Relaxed point defects in LiNbSSe (Pnma)

Each is one defect in a periodic cell, named by the atoms that it adds and removes. Nearby atoms may have rearranged, and its site needn't be the most stable one. Unless it was free, the lattice is the bulk crystal's, which may come from another functional.

Se in place of one Nb atom (Li24Nb23S24Se25, charge +1, atomic moments summing to 1.6 μB), loosely relaxed in r2SCAN+rVV10:
96
Lattice="0 0 11.8892 0 -10.3004 5.9446 13.1293 0 0" pbc="T T T"
Li 0.086 -0.904 1.399
Nb 3.277 -0.926 1.478
Nb 9.834 -0.877 1.481
Li 6.632 -0.913 1.681
Se 11.54 -2.601 2.442
S 8.307 -2.602 2.48
S 4.844 -4.326 3.43
S 4.888 -0.939 3.409
Se 1.578 -4.312 3.467
Se 1.597 -0.877 3.465
Li 6.501 -2.566 4.237
Li 6.533 -6.003 4.286
Nb 9.862 -6.02 4.449
Nb 3.308 -2.613 4.399
Nb 9.862 -2.59 4.446
Nb 3.295 -6.007 4.461
Li 13.08 -2.538 4.535
Li 13.023 -5.992 4.597
Se 8.149 -7.74 5.415
Se 8.146 -4.3 5.418
Se 8.148 -0.874 5.423
S 11.396 -7.739 5.451
S 11.402 -4.298 5.45
S 11.399 -0.877 5.454
S 1.75 -9.458 6.437
S 1.705 -5.97 6.399
Se 5.006 -5.975 6.439
S 1.753 -2.562 6.395
Se 4.973 -2.566 6.438
Se 4.97 -9.452 6.479
Li 0.011 -7.753 7.185
Li 0.043 -4.277 7.24
Li 0.015 -0.936 7.274
Nb 3.263 -7.657 7.352
Nb 9.837 -7.743 7.422
Nb 3.268 -4.277 7.418
Nb 9.842 -4.311 7.415
Nb 9.84 -0.875 7.422
Li 6.701 -7.741 7.538
Nb 3.272 -0.889 7.526
Li 6.666 -4.287 7.571
Li 6.708 -0.926 7.614
S 8.299 -9.459 8.432
Se 11.551 -9.46 8.391
S 8.305 -6.023 8.425
Se 11.559 -6.027 8.388
S 8.307 -2.597 8.433
Se 11.553 -2.595 8.401
S 4.872 -7.626 9.304
Se 1.531 -7.65 9.351
Se 1.568 -4.263 9.414
S 4.836 -4.266 9.376
S 4.859 -0.858 9.434
Se 1.557 -0.855 9.469
Li 6.444 -9.508 10.21
Li 6.544 -5.999 10.225
Li 6.535 -2.588 10.255
Nb 9.863 -9.459 10.394
Nb 9.865 -6.032 10.391
Nb 3.29 -5.931 10.376
Nb 3.297 -2.567 10.397
Nb 9.862 -2.59 10.4
Li 13.056 -9.507 10.519
Li 13.019 -5.996 10.566
Li 13.025 -2.58 10.584
Se 3.277 -8.727 10.818
Se 8.14 -7.749 11.361
S 11.406 -7.747 11.398
Se 8.147 -4.312 11.363
S 11.397 -4.309 11.402
Se 8.143 -0.873 11.375
S 11.399 -0.875 11.414
S 1.722 -6.005 12.369
Se 4.993 -6.013 12.396
S 1.73 -2.602 12.352
Se 4.996 -2.606 12.378
S 1.688 -9.466 12.487
Se 5.035 -9.478 12.52
Li 0.026 -7.72 13.225
Li 0.047 -4.293 13.218
Nb 9.838 -7.748 13.362
Nb 3.273 -4.303 13.365
Nb 9.834 -4.316 13.361
Nb 3.272 -7.709 13.452
Li 6.684 -7.728 13.547
Li 6.662 -4.301 13.526
Se 11.557 -9.462 14.342
Se 11.55 -6.025 14.337
S 8.304 -9.463 14.376
S 8.3 -6.029 14.373
Se 1.571 -7.725 15.403
S 4.843 -7.721 15.369
Li 6.522 -9.451 16.203
Nb 9.864 -9.465 16.341
Nb 3.3 -9.442 16.361
Li 13.029 -9.464 16.523

Se in place of one Nb atom (Li24Nb23S24Se25, charge -1, atomic moments summing to 1.5 μB), relaxed in r2SCAN+rVV10:
96
Lattice="0 0 11.8892 0 -10.3004 5.9446 13.1293 0 0" pbc="T T T"
Li 0.033 -0.876 1.2
Nb 3.236 -0.913 1.401
Nb 9.826 -0.856 1.484
Li 6.661 -0.859 1.6
Se 11.531 -2.584 2.439
S 8.287 -2.574 2.489
Se 1.39 -0.994 3.28
S 4.86 -0.97 3.338
S 4.828 -4.318 3.441
Se 1.529 -4.345 3.46
Li 6.498 -5.991 4.331
Nb 3.236 -2.625 4.346
Li 6.491 -2.582 4.283
Nb 3.279 -5.999 4.471
Nb 9.863 -6.007 4.467
Nb 9.858 -2.565 4.45
Li 13.046 -2.589 4.609
Li 13.044 -6.022 4.653
Se 3.286 -0.018 4.965
Se 8.141 -7.723 5.438
Se 8.144 -4.282 5.425
Se 8.141 -0.844 5.425
S 11.401 -7.72 5.481
S 11.396 -4.283 5.465
S 11.403 -0.849 5.459
S 1.735 -9.418 6.428
S 1.722 -5.982 6.429
Se 4.984 -5.975 6.449
Se 4.984 -2.552 6.427
S 1.722 -2.545 6.419
Se 4.973 -9.433 6.487
Li 0.08 -4.272 7.266
Li 0.075 -0.853 7.282
Li 0.128 -7.687 7.383
Nb 3.273 -7.685 7.434
Nb 9.827 -7.724 7.433
Nb 3.269 -4.268 7.418
Nb 9.832 -4.283 7.426
Nb 9.839 -0.849 7.425
Nb 3.319 -0.789 7.528
Li 6.625 -4.27 7.573
Li 6.659 -0.852 7.624
Li 6.588 -7.68 7.65
S 8.287 -9.439 8.447
Se 11.544 -9.44 8.394
S 8.3 -5.997 8.435
Se 11.54 -5.998 8.395
S 8.298 -2.567 8.434
Se 11.549 -2.569 8.397
Se 1.626 -7.746 9.436
S 4.869 -7.676 9.374
Se 1.583 -4.286 9.406
S 4.842 -4.272 9.367
Se 1.579 -0.861 9.464
S 4.861 -0.863 9.457
Li 6.456 -6.041 10.182
Li 6.505 -2.593 10.24
Li 6.338 -9.397 10.278
Nb 9.862 -9.436 10.399
Nb 3.311 -5.99 10.37
Nb 9.861 -6.011 10.4
Nb 3.302 -2.591 10.391
Nb 9.858 -2.582 10.399
Li 0.007 -9.424 10.512
Li 13.127 -6.08 10.468
Li 13.05 -2.609 10.535
Se 8.148 -7.724 11.379
S 11.407 -7.725 11.405
Se 8.137 -4.3 11.365
S 11.398 -4.299 11.404
Se 8.145 -0.855 11.365
S 11.391 -0.863 11.403
S 1.749 -6.027 12.342
S 1.716 -2.628 12.312
Se 4.985 -6.005 12.39
Se 4.991 -2.607 12.383
S 1.699 -9.405 12.501
Se 5.169 -9.34 12.65
Li 0.05 -7.665 13.235
Li 0.072 -4.312 13.178
Nb 9.842 -7.723 13.375
Nb 3.259 -4.314 13.368
Nb 9.824 -4.288 13.366
Nb 3.293 -7.681 13.479
Li 6.623 -4.302 13.526
Li 6.694 -7.652 13.625
Se 11.563 -9.436 14.349
Se 11.548 -5.998 14.349
S 8.323 -9.433 14.399
S 8.304 -6 14.393
Se 1.556 -7.727 15.417
S 4.848 -7.691 15.415
Li 6.488 -9.425 16.202
Nb 3.301 -9.438 16.372
Nb 9.872 -9.433 16.351
Li 13.061 -9.425 16.526

Se in place of one Nb atom (Li24Nb23S24Se25, charge -3), relaxed in r2SCAN+rVV10:
96
Lattice="0 0 11.8892 0 -10.3004 5.9446 13.1293 0 0" pbc="T T T"
Li 0.068 -0.912 1.141
Nb 3.229 -0.888 1.389
Nb 9.822 -0.864 1.488
Li 6.629 -0.851 1.613
Se 11.508 -2.6 2.431
S 8.273 -2.579 2.491
Se 1.276 -1.038 3.211
S 4.86 -0.954 3.347
S 4.813 -4.301 3.45
Se 1.519 -4.345 3.459
Li 6.465 -5.983 4.343
Nb 3.203 -2.589 4.324
Li 6.452 -2.572 4.271
Nb 9.853 -2.571 4.447
Nb 3.268 -6 4.48
Nb 9.865 -6.011 4.469
Li 13.064 -2.586 4.599
Li 13.065 -6.029 4.656
Se 3.28 -0.012 4.974
Se 8.144 -7.728 5.436
Se 8.14 -4.287 5.427
Se 8.143 -0.847 5.429
S 11.406 -7.72 5.486
S 11.395 -4.285 5.466
S 11.403 -0.856 5.457
S 1.728 -9.413 6.409
S 1.711 -5.984 6.436
S 1.718 -2.529 6.418
Se 4.986 -2.544 6.415
Se 4.981 -9.43 6.473
Se 4.985 -5.977 6.455
Li 0.105 -4.267 7.263
Li 0.111 -0.839 7.271
Li 0.165 -7.692 7.404
Nb 3.27 -7.704 7.421
Nb 9.827 -7.729 7.438
Nb 3.27 -4.264 7.411
Nb 9.83 -4.287 7.427
Nb 9.845 -0.851 7.428
Nb 3.352 -0.755 7.517
Li 6.598 -4.266 7.571
Li 6.653 -0.856 7.646
Li 6.557 -7.686 7.669
Se 11.54 -9.447 8.392
S 8.298 -6.002 8.437
Se 11.539 -6.002 8.397
S 8.299 -2.57 8.436
Se 11.554 -2.575 8.399
S 8.287 -9.443 8.45
Se 1.608 -7.764 9.447
S 4.884 -7.692 9.382
Se 1.587 -4.292 9.405
S 4.847 -4.277 9.365
Se 1.588 -0.858 9.445
S 4.873 -0.862 9.461
Li 6.421 -6.054 10.178
Li 6.484 -2.6 10.248
Li 6.222 -9.401 10.375
Nb 9.863 -9.44 10.403
Nb 3.313 -5.994 10.398
Nb 9.861 -6.016 10.402
Nb 3.309 -2.59 10.39
Nb 9.857 -2.584 10.399
Li 0.097 -9.486 10.47
Li 0.035 -6.098 10.453
Li 13.077 -2.618 10.525
Se 8.152 -7.728 11.384
S 11.41 -7.729 11.405
Se 8.131 -4.304 11.362
S 11.394 -4.301 11.408
Se 8.144 -0.854 11.365
S 11.394 -0.871 11.407
S 1.742 -6.013 12.346
S 1.716 -2.619 12.294
Se 4.995 -5.988 12.4
Se 4.995 -2.59 12.388
S 1.71 -9.402 12.481
Se 5.282 -9.318 12.732
Li 0.086 -7.668 13.223
Li 0.099 -4.294 13.173
Nb 9.847 -7.728 13.378
Nb 3.256 -4.302 13.364
Nb 9.809 -4.295 13.364
Nb 3.303 -7.657 13.457
Li 6.585 -4.291 13.528
Li 6.682 -7.628 13.688
Se 11.549 -5.998 14.346
S 8.348 -9.437 14.412
Se 11.575 -9.439 14.351
S 8.303 -6.007 14.399
Se 1.557 -7.723 15.4
S 4.843 -7.668 15.412
Li 6.456 -9.412 16.168
Nb 3.306 -9.43 16.365
Nb 9.884 -9.435 16.357
Li 13.098 -9.42 16.519

Se in place of one Nb atom (Li24Nb23S24Se25, charge -5), loosely relaxed in r2SCAN+rVV10:
96
Lattice="0 0 11.8892 0 -10.3004 5.9446 13.1293 0 0" pbc="T T T"
Li 0.083 -0.912 1.087
Nb 3.28 -0.933 1.325
Nb 9.845 -0.857 1.487
Li 6.708 -0.894 1.553
Se 11.531 -2.596 2.436
S 8.317 -2.589 2.485
S 5.068 -1.17 3.105
Se 1.329 -1.096 3.103
S 4.854 -4.321 3.429
Se 1.557 -4.33 3.46
Li 6.468 -5.986 4.329
Nb 3.278 -2.567 4.281
Li 6.483 -2.583 4.279
Nb 3.297 -5.981 4.504
Nb 9.863 -6.005 4.479
Nb 9.869 -2.56 4.455
Li 13.12 -2.562 4.584
Li 13.078 -5.991 4.679
Se 3.157 -0.141 5.027
Se 8.148 -4.276 5.434
Se 8.151 -0.829 5.423
Se 8.136 -7.723 5.451
S 11.408 -7.719 5.488
S 11.4 -4.281 5.473
S 11.425 -0.845 5.464
S 1.753 -9.418 6.423
S 1.718 -5.971 6.439
S 1.692 -2.553 6.403
Se 4.986 -2.509 6.427
Se 4.998 -9.429 6.459
Se 5.025 -5.958 6.458
Li 0.121 -4.26 7.255
Li 0.098 -0.846 7.298
Li 0.19 -7.706 7.422
Nb 3.292 -7.676 7.404
Nb 9.842 -7.737 7.446
Nb 3.275 -4.26 7.4
Nb 9.837 -4.287 7.432
Nb 9.844 -0.846 7.427
Nb 3.245 -0.698 7.511
Li 6.586 -4.244 7.564
Li 6.606 -0.807 7.588
Li 6.579 -7.723 7.711
Se 11.573 -9.448 8.412
S 8.309 -6.005 8.445
Se 11.551 -6.003 8.406
S 8.301 -2.567 8.434
Se 11.556 -2.57 8.402
S 8.318 -9.447 8.452
S 4.857 -4.272 9.342
Se 1.642 -7.757 9.433
S 4.899 -7.625 9.36
Se 1.565 -4.296 9.379
S 4.843 -0.847 9.417
Se 1.553 -0.85 9.486
Li 6.437 -6.052 10.194
Li 6.472 -2.579 10.182
Nb 3.297 -2.604 10.346
Li 5.343 -9.618 10.351
Nb 9.88 -9.436 10.407
Nb 3.308 -5.965 10.385
Nb 9.868 -6.023 10.417
Nb 9.863 -2.587 10.399
Li 0.057 -6.139 10.454
Li 13.089 -2.627 10.522
Li 0.618 -9.609 10.641
Se 8.152 -7.745 11.382
S 11.415 -7.723 11.419
Se 8.136 -4.305 11.365
S 11.409 -4.3 11.41
Se 8.15 -0.86 11.359
S 11.397 -0.863 11.399
S 1.738 -5.986 12.347
S 1.727 -2.633 12.257
Se 5.004 -2.625 12.279
Se 4.99 -6.001 12.392
Se 5.183 -9.284 12.739
S 1.439 -9.255 12.827
Li 0.136 -4.272 13.189
Li 0.033 -7.565 13.32
Nb 3.276 -4.301 13.339
Nb 9.842 -7.725 13.382
Nb 9.826 -4.293 13.365
Nb 3.259 -7.618 13.506
Li 6.57 -4.25 13.529
Li 6.672 -7.643 13.661
S 8.328 -9.436 14.409
Se 11.54 -9.432 14.389
S 8.301 -6 14.401
Se 11.542 -5.983 14.367
S 4.849 -7.66 15.42
Se 1.566 -7.661 15.484
Li 6.43 -9.425 16.155
Nb 3.302 -9.416 16.375
Nb 9.865 -9.429 16.362
Li 13.114 -9.401 16.51

Se in place of one Nb atom (Li24Nb23S24Se25, charge -2, atomic moments summing to 0.8 μB), loosely relaxed in r2SCAN+rVV10:
96
Lattice="0 0 11.8892 0 -10.3004 5.9446 13.1293 0 0" pbc="T T T"
Li 0.045 -0.908 1.164
Nb 3.227 -0.891 1.404
Nb 9.82 -0.863 1.488
Li 6.649 -0.853 1.612
Se 11.503 -2.601 2.43
S 8.271 -2.579 2.489
Se 1.27 -1.045 3.223
S 4.859 -0.965 3.348
S 4.81 -4.302 3.445
Se 1.519 -4.343 3.453
Li 6.481 -5.979 4.34
Nb 3.202 -2.597 4.327
Li 6.474 -2.581 4.279
Nb 9.85 -2.57 4.447
Nb 3.269 -5.99 4.476
Nb 9.865 -6.011 4.466
Li 13.047 -2.591 4.599
Li 13.051 -6.023 4.652
Se 3.313 -0.032 4.963
Se 8.142 -7.727 5.436
Se 8.141 -4.287 5.426
Se 8.138 -0.844 5.429
S 11.406 -7.72 5.483
S 11.393 -4.284 5.463
S 11.399 -0.856 5.457
S 1.729 -9.417 6.418
S 1.713 -5.977 6.432
S 1.721 -2.528 6.419
Se 4.991 -2.549 6.415
Se 4.978 -9.434 6.485
Se 4.981 -5.97 6.45
Li 0.092 -4.262 7.258
Li 0.1 -0.842 7.271
Li 0.147 -7.692 7.392
Nb 3.272 -7.691 7.422
Nb 9.826 -7.729 7.435
Nb 3.27 -4.258 7.412
Nb 9.831 -4.286 7.425
Nb 9.843 -0.851 7.428
Nb 3.356 -0.765 7.515
Li 6.612 -4.263 7.568
Li 6.664 -0.857 7.645
Li 6.574 -7.688 7.658
Se 11.539 -9.446 8.391
S 8.297 -6.001 8.434
Se 11.542 -6.002 8.395
S 8.3 -2.571 8.436
Se 11.551 -2.575 8.398
S 8.284 -9.441 8.45
Se 1.638 -7.751 9.44
S 4.859 -7.675 9.375
Se 1.584 -4.277 9.404
S 4.846 -4.263 9.363
Se 1.595 -0.854 9.446
S 4.87 -0.86 9.465
Li 6.445 -6.047 10.179
Li 6.498 -2.591 10.251
Li 6.232 -9.394 10.37
Nb 9.861 -9.441 10.4
Nb 3.31 -5.983 10.361
Nb 9.861 -6.017 10.399
Nb 3.309 -2.585 10.397
Nb 9.856 -2.585 10.399
Li 0.079 -9.478 10.478
Li 0.016 -6.094 10.459
Li 13.062 -2.605 10.53
Se 8.151 -7.727 11.381
S 11.41 -7.731 11.401
Se 8.13 -4.305 11.36
S 11.394 -4.303 11.406
Se 8.143 -0.854 11.364
S 11.391 -0.87 11.404
S 1.752 -6.03 12.341
S 1.718 -2.617 12.302
Se 4.989 -5.998 12.391
Se 4.989 -2.593 12.392
S 1.721 -9.408 12.486
Se 5.271 -9.314 12.746
Li 0.07 -7.681 13.224
Li 0.081 -4.297 13.176
Nb 9.846 -7.728 13.373
Nb 3.255 -4.307 13.363
Nb 9.809 -4.296 13.362
Nb 3.311 -7.681 13.477
Li 6.603 -4.297 13.528
Li 6.704 -7.635 13.679
Se 11.572 -9.44 14.349
Se 11.548 -6 14.344
S 8.345 -9.436 14.41
S 8.303 -6.005 14.398
Se 1.558 -7.724 15.407
S 4.844 -7.666 15.428
Li 6.472 -9.419 16.18
Nb 3.307 -9.429 16.374
Nb 9.881 -9.435 16.355
Li 13.082 -9.429 16.521

Se in place of one Nb atom (Li24Nb23S24Se25, charge -4, atomic moments summing to 0.7 μB), loosely relaxed in r2SCAN+rVV10:
96
Lattice="0 0 11.8892 0 -10.3004 5.9446 13.1293 0 0" pbc="T T T"
Li 0.089 -0.888 1.193
Nb 3.278 -0.919 1.355
Li 6.702 -0.895 1.546
Nb 9.846 -0.856 1.487
Se 11.547 -2.586 2.44
S 8.323 -2.589 2.48
S 5.076 -1.149 3.142
Se 1.417 -0.992 3.255
S 4.859 -4.342 3.426
Se 1.553 -4.322 3.466
Li 6.472 -6 4.326
Nb 3.308 -2.598 4.293
Li 6.505 -2.608 4.259
Nb 3.289 -5.998 4.487
Nb 9.865 -6.008 4.472
Nb 9.869 -2.564 4.453
Li 13.107 -2.56 4.588
Li 13.077 -6.001 4.665
Se 3.291 -0.122 5.018
Se 8.139 -7.723 5.445
Se 8.151 -4.28 5.429
Se 8.149 -0.834 5.418
S 11.407 -7.719 5.485
S 11.402 -4.282 5.469
S 11.413 -0.847 5.463
S 1.742 -9.421 6.432
S 1.717 -5.975 6.435
S 1.714 -2.539 6.391
Se 4.985 -2.52 6.439
Se 4.989 -9.428 6.459
Se 5.006 -5.965 6.453
Li 0.117 -4.254 7.247
Li 0.091 -0.829 7.302
Li 0.191 -7.688 7.414
Nb 3.283 -7.686 7.41
Nb 9.838 -7.731 7.438
Nb 3.268 -4.26 7.405
Nb 9.837 -4.285 7.431
Nb 9.839 -0.847 7.427
Nb 3.244 -0.721 7.528
Li 6.584 -4.253 7.566
Li 6.622 -0.83 7.605
Li 6.574 -7.706 7.682
S 8.312 -9.444 8.445
Se 11.567 -9.441 8.405
S 8.307 -6.002 8.439
Se 11.55 -6.002 8.399
S 8.3 -2.567 8.435
Se 11.554 -2.568 8.398
S 4.894 -7.641 9.365
Se 1.56 -4.293 9.388
S 4.837 -4.268 9.356
S 4.833 -0.856 9.432
Se 1.645 -7.779 9.451
Se 1.537 -0.851 9.485
Li 6.43 -6.044 10.188
Li 6.469 -2.587 10.208
Li 5.721 -9.574 10.31
Nb 9.873 -9.436 10.402
Nb 3.298 -5.974 10.39
Nb 9.867 -6.017 10.406
Nb 3.279 -2.595 10.373
Nb 9.866 -2.583 10.4
Li 0.054 -6.118 10.461
Li 13.079 -2.616 10.542
Li 0.213 -9.462 10.601
Se 8.149 -7.739 11.375
S 11.412 -7.722 11.412
Se 8.141 -4.303 11.364
S 11.41 -4.301 11.404
Se 8.153 -0.86 11.358
S 11.402 -0.86 11.405
S 1.728 -5.99 12.348
S 1.709 -2.621 12.303
Se 4.995 -2.622 12.304
Se 4.982 -6.007 12.391
S 1.474 -9.3 12.694
Se 5.158 -9.323 12.696
Li 0.118 -4.297 13.186
Li 0.047 -7.618 13.315
Nb 9.84 -7.722 13.374
Nb 3.27 -4.305 13.35
Nb 9.837 -4.29 13.363
Nb 3.246 -7.637 13.481
Li 6.579 -4.276 13.514
Li 6.669 -7.649 13.625
S 8.321 -9.432 14.404
Se 11.54 -9.431 14.379
S 8.304 -5.998 14.393
Se 11.547 -5.991 14.36
S 4.839 -7.682 15.401
Se 1.549 -7.686 15.459
Li 6.433 -9.424 16.174
Nb 3.288 -9.426 16.372
Nb 9.867 -9.431 16.358
Li 13.101 -9.408 16.532

S in place of one Li atom (Li23Nb24S25Se24, charge +1), loosely relaxed in r2SCAN+rVV10:
96
Lattice="0 0 11.8892 0 -10.3004 5.9446 13.1293 0 0" pbc="T T T"
Li 0.139 -0.838 1.35
Nb 9.826 -0.844 1.444
Nb 3.323 -0.863 1.463
Li 6.615 -0.839 1.634
Se 11.543 -2.553 2.451
S 8.262 -2.549 2.458
S 4.853 -4.301 3.443
Se 1.681 -0.867 3.442
S 4.885 -0.867 3.434
Se 1.603 -4.291 3.473
Li 6.465 -6.008 4.295
Li 6.472 -2.572 4.286
Nb 9.838 -6.002 4.445
Nb 9.802 -2.663 4.402
Nb 3.336 -2.579 4.443
Nb 3.308 -6.011 4.457
Li 0.034 -2.591 4.547
Li 13.096 -6.018 4.595
Se 8.124 -7.717 5.413
S 11.382 -7.706 5.431
Se 8.106 -4.313 5.439
Se 8.14 -0.841 5.413
S 11.375 -4.318 5.459
S 11.16 -1.116 5.607
S 1.758 -9.444 6.413
S 1.735 -6.008 6.422
S 1.748 -2.546 6.408
Se 5.016 -9.422 6.456
Se 4.986 -6.006 6.461
Se 5.014 -2.585 6.454
Li 0.132 -7.715 7.293
Li 0.102 -4.276 7.264
Li 0.183 -0.743 7.297
Nb 3.277 -7.726 7.438
Nb 9.814 -7.702 7.372
Nb 3.274 -4.285 7.423
Nb 9.813 -4.29 7.431
Nb 3.327 -0.857 7.437
Nb 9.758 -0.849 7.519
Li 6.614 -7.713 7.589
Li 6.587 -4.302 7.598
Li 6.601 -0.859 7.593
Se 11.498 -9.396 8.262
S 8.278 -6.001 8.426
Se 11.528 -5.995 8.399
Se 11.523 -2.572 8.427
S 8.368 -9.427 8.471
S 8.258 -2.595 8.456
S 4.856 -7.72 9.385
Se 1.582 -4.293 9.427
S 4.833 -4.299 9.386
Se 1.61 -0.851 9.426
S 4.86 -0.861 9.407
Se 1.588 -7.777 9.457
Li 6.471 -9.439 10.231
Li 6.475 -6.002 10.223
Li 6.459 -2.572 10.242
Nb 3.349 -9.449 10.397
Nb 3.303 -6.021 10.394
Nb 9.82 -5.915 10.405
Nb 3.31 -2.58 10.398
Nb 9.834 -2.559 10.406
Nb 10.001 -9.463 10.461
Li 13.122 -6.025 10.537
Li 13.095 -2.558 10.567
S 12.478 -9.996 10.965
Se 8.188 -7.733 11.347
S 11.305 -7.506 11.443
Se 8.106 -4.255 11.387
S 11.379 -4.245 11.416
Se 8.126 -0.832 11.365
S 11.388 -0.844 11.383
S 1.882 -9.418 12.396
Se 5.052 -9.436 12.407
S 1.761 -6.016 12.368
Se 5.021 -5.997 12.378
S 1.752 -2.57 12.365
Se 5.015 -2.581 12.386
Li 0.123 -7.821 13.09
Li 0.113 -4.304 13.206
Nb 3.338 -7.709 13.383
Nb 9.808 -7.685 13.391
Nb 3.297 -4.288 13.363
Nb 9.813 -4.262 13.372
Li 6.611 -7.701 13.528
Li 6.595 -4.292 13.539
Se 11.526 -9.428 14.323
Se 11.537 -5.986 14.346
S 8.248 -9.401 14.39
S 8.27 -5.982 14.377
Se 1.597 -7.726 15.35
S 4.867 -7.713 15.353
Li 6.466 -9.433 16.186
Nb 3.324 -9.43 16.34
Nb 9.842 -9.424 16.327
Li 13.088 -9.434 16.488

S in place of one Li atom (Li23Nb24S25Se24, charge -1), loosely relaxed in r2SCAN+rVV10:
96
Lattice="0 0 11.8892 0 -10.3004 5.9446 13.1293 0 0" pbc="T T T"
Li 0.066 -0.823 1.382
Nb 3.296 -0.872 1.455
Nb 9.814 -0.846 1.49
Li 6.643 -0.873 1.603
S 8.259 -2.575 2.467
Se 11.518 -2.572 2.466
S 4.833 -4.305 3.412
S 4.923 -0.917 3.373
Se 1.581 -4.274 3.462
Se 1.67 -0.808 3.474
Li 6.496 -6.004 4.289
Li 6.514 -2.61 4.256
Nb 3.296 -6.012 4.43
Nb 3.333 -2.572 4.421
Nb 9.778 -2.608 4.447
Nb 9.834 -6.014 4.467
Li 13.043 -6.011 4.599
Li 13.041 -2.424 4.599
Se 8.118 -7.724 5.436
Se 8.1 -4.319 5.432
Se 8.063 -0.882 5.427
S 11.23 -0.925 5.445
S 11.384 -7.736 5.471
S 11.372 -4.283 5.458
S 1.753 -9.442 6.396
Se 5 -9.444 6.427
S 1.725 -6.015 6.396
Se 4.988 -5.995 6.419
Se 5.033 -2.621 6.42
S 1.76 -2.543 6.391
Li 0.067 -7.763 7.327
Li 0.053 -4.29 7.255
Li 13.072 -0.923 7.271
Nb 3.3 -7.709 7.395
Nb 9.812 -7.741 7.434
Nb 3.269 -4.291 7.391
Nb 9.802 -4.3 7.422
Nb 3.379 -0.912 7.423
Nb 9.763 -0.872 7.434
Li 6.641 -7.714 7.547
Li 6.632 -4.304 7.586
Li 6.637 -0.886 7.607
S 8.258 -9.443 8.423
S 8.255 -6.01 8.408
Se 11.518 -6.016 8.413
S 8.259 -2.595 8.449
Se 11.511 -2.582 8.4
Se 11.52 -9.442 8.467
S 4.924 -7.669 9.318
Se 1.677 -7.774 9.41
Se 1.577 -4.314 9.406
S 4.833 -4.277 9.355
S 4.873 -0.871 9.409
Se 1.599 -0.847 9.361
Li 6.537 -9.444 10.189
Li 6.512 -5.975 10.198
Li 6.494 -2.579 10.231
Nb 3.488 -9.443 10.286
Nb 9.784 -9.446 10.409
Nb 3.332 -6.009 10.364
Nb 9.772 -5.981 10.388
Nb 3.292 -2.572 10.372
Nb 9.836 -2.575 10.408
Li 13.044 -2.576 10.54
Li 13.043 -6.189 10.555
Se 8.057 -7.708 11.371
S 11.214 -7.662 11.392
Se 8.097 -4.265 11.375
S 11.37 -4.306 11.401
Se 8.118 -0.868 11.381
S 11.385 -0.853 11.415
S 0.237 -9.375 11.823
S 2.147 -9.438 12.287
S 1.765 -6.043 12.339
S 1.723 -2.57 12.341
Se 5.104 -9.444 12.389
Se 5.037 -5.96 12.361
Se 4.983 -2.583 12.363
Li 0.056 -4.292 13.196
Li 13.091 -7.611 13.282
Nb 3.272 -4.291 13.334
Nb 3.388 -7.669 13.369
Nb 9.755 -7.717 13.381
Nb 9.799 -4.285 13.364
Li 6.629 -4.277 13.53
Li 6.635 -7.702 13.553
Se 11.502 -6.001 14.345
S 8.238 -9.446 14.402
Se 11.451 -9.441 14.38
S 8.257 -5.989 14.396
Se 1.605 -7.736 15.31
S 4.878 -7.715 15.358
Li 6.511 -9.445 16.194
Nb 3.317 -9.443 16.314
Nb 9.814 -9.447 16.366
Li 13.036 -9.443 16.47

S in place of one Nb atom (Li24Nb23S25Se24, charge -1, atomic moments summing to 1.5 μB), relaxed in r2SCAN+rVV10:
96
Lattice="0 0 11.8892 0 -10.3004 5.9446 13.1293 0 0" pbc="T T T"
Li 0.129 -0.897 1.437
Nb 3.273 -0.916 1.479
Nb 9.832 -0.871 1.478
Li 6.606 -0.899 1.704
Se 11.545 -2.595 2.439
S 8.304 -2.599 2.478
S 4.849 -4.325 3.418
S 4.88 -0.93 3.417
Se 1.582 -4.308 3.458
Se 1.633 -0.834 3.493
Li 6.475 -2.549 4.231
Li 6.515 -6 4.296
Nb 3.306 -6.003 4.439
Nb 9.862 -6.015 4.445
Nb 3.314 -2.605 4.407
Nb 9.865 -2.582 4.445
Li 13.124 -2.504 4.514
Li 13.052 -5.99 4.58
Se 8.148 -7.742 5.413
S 11.398 -7.73 5.447
Se 8.14 -4.294 5.41
S 11.402 -4.293 5.448
Se 8.151 -0.865 5.421
S 11.412 -0.867 5.448
S 1.739 -9.47 6.42
S 1.717 -5.964 6.358
Se 4.99 -5.986 6.438
S 1.757 -2.551 6.389
Se 4.985 -2.585 6.44
Se 4.969 -9.454 6.489
Li 0.027 -7.695 7.147
Li 0.071 -4.284 7.228
Li 0.046 -0.931 7.266
Nb 3.231 -7.673 7.364
Nb 9.832 -7.739 7.418
Nb 3.257 -4.277 7.415
Nb 9.829 -4.305 7.41
Nb 9.847 -0.874 7.417
Nb 3.312 -0.884 7.515
Li 6.658 -7.737 7.57
Li 6.625 -4.299 7.575
Li 6.712 -0.934 7.685
S 8.295 -9.454 8.437
Se 11.548 -9.455 8.38
S 8.292 -6.02 8.423
Se 11.533 -6.006 8.373
S 8.308 -2.597 8.439
Se 11.553 -2.594 8.393
Se 1.386 -7.623 9.207
S 4.838 -7.639 9.302
Se 1.536 -4.262 9.397
S 4.807 -4.295 9.384
Se 1.566 -0.86 9.452
S 4.84 -0.908 9.472
Li 6.477 -6.03 10.21
Li 6.198 -9.479 10.33
Nb 3.219 -6.007 10.303
Li 6.501 -2.614 10.264
Nb 9.866 -9.457 10.389
Nb 9.862 -6.031 10.384
Nb 3.275 -2.596 10.415
Nb 9.867 -2.589 10.401
Li 0.008 -9.442 10.466
Li 13.059 -6.018 10.531
Li 13.049 -2.575 10.582
S 3.263 -8.477 11.015
Se 8.146 -7.752 11.36
S 11.41 -7.743 11.392
Se 8.148 -4.315 11.359
S 11.4 -4.312 11.398
Se 8.145 -0.872 11.371
S 11.409 -0.876 11.415
S 1.767 -9.454 12.428
S 1.718 -6.037 12.375
Se 4.995 -6.03 12.369
S 1.718 -2.612 12.367
Se 4.987 -2.618 12.384
Se 5.2 -9.561 12.668
Li 0.084 -7.732 13.212
Li 0.076 -4.318 13.199
Nb 9.845 -7.747 13.36
Nb 3.271 -4.319 13.36
Nb 9.836 -4.312 13.359
Nb 3.348 -7.802 13.458
Li 6.633 -4.323 13.513
Li 6.671 -7.744 13.566
Se 11.574 -9.459 14.333
Se 11.554 -6.023 14.332
S 8.336 -9.462 14.394
S 8.303 -6.028 14.369
Se 1.588 -7.735 15.386
S 4.874 -7.729 15.401
Li 6.492 -9.47 16.181
Nb 9.88 -9.463 16.342
Nb 3.305 -9.451 16.364
Li 13.067 -9.467 16.519
